Relaxed crystal structures

MgIr2 (P63/mmc), relaxed in revTPSS:
{"group": "P6_3/mmc", "cell": {"a": 5.154, "c": 8.363}, "sites": [["Mg", "4f", "1/3", "2/3", 0.0688], ["Ir", "2a", 0, 0, 0], ["Ir", "6h", 0.8284, 0.6568, 0.25]]}
